Relaxed crystal structures

Cr2Al (I4/mmm), relaxed in r2SCAN:
{"group": "I4/mmm", "cell": {"a": 3.01, "c": 8.852}, "sites": [["Al", "2a", 0, 0, 0], ["Cr", "4e", 0, 0, 0.3253]]}

Cr2Al (I4/mmm), no spin, relaxed in r2SCAN:
{"group": "I4/mmm", "cell": {"a": 2.929, "c": 8.637}, "sites": [["Al", "2a", 0, 0, 0], ["Cr", "4e", 0, 0, 0.3151]]}

V3Zn5Al4 (I4/mmm), relaxed in r2SCAN:
{"group": "I4/mmm", "cell": {"a": 3.757, "c": 23.689}, "sites": [["V", "2a", 0, 0, 0], ["V", "4e", 0, 0, 0.163], ["Zn", "2b", 0, 0, 0.5], ["Zn", "8g", 0, 0.5, 0.0801], ["Al", "4e", 0, 0, 0.3368], ["Al", "4d", 0, 0.5, 0.25]]}

Mo3Zn5Al4 (I4/mmm), relaxed in r2SCAN:
{"group": "I4/mmm", "cell": {"a": 3.773, "c": 24.188}, "sites": [["Mo", "2a", 0, 0, 0], ["Mo", "4e", 0, 0, 0.1652], ["Zn", "2b", 0, 0, 0.5], ["Zn", "8g", 0, 0.5, 0.0799], ["Al", "4e", 0, 0, 0.3379], ["Al", "4d", 0, 0.5, 0.25]]}

CrZnAl2 (I4/mmm), relaxed in r2SCAN:
{"group": "I4/mmm", "cell": {"a": 3.817, "c": 8.02}, "sites": [["Cr", "2a", 0, 0, 0], ["Zn", "2b", 0, 0, 0.5], ["Al", "4d", 0, 0.5, 0.25]]}

CrZnAl2 (I4/mmm), no spin, relaxed in r2SCAN:
{"group": "I4/mmm", "cell": {"a": 3.696, "c": 7.931}, "sites": [["Cr", "2a", 0, 0, 0], ["Zn", "2b", 0, 0, 0.5], ["Al", "4d", 0, 0.5, 0.25]]}

V2Mo3Zn8Al7 (I4/mmm), relaxed in r2SCAN:
{"group": "I4/mmm", "cell": {"a": 3.761, "c": 40.357}, "sites": [["Mo", "2a", 0, 0, 0], ["Al", "2b", 0, 0, 0.5], ["Zn", "8g", 0, 0.5, 0.0501], ["V", "4e", 0, 0, 0.0964], ["Zn", "4e", 0, 0, 0.4028], ["Al", "8g", 0, 0.5, 0.1472], ["Mo", "4e", 0, 0, 0.3012], ["Zn", "4e", 0, 0, 0.1983], ["Al", "4d", 0, 0.5, 0.25]]}
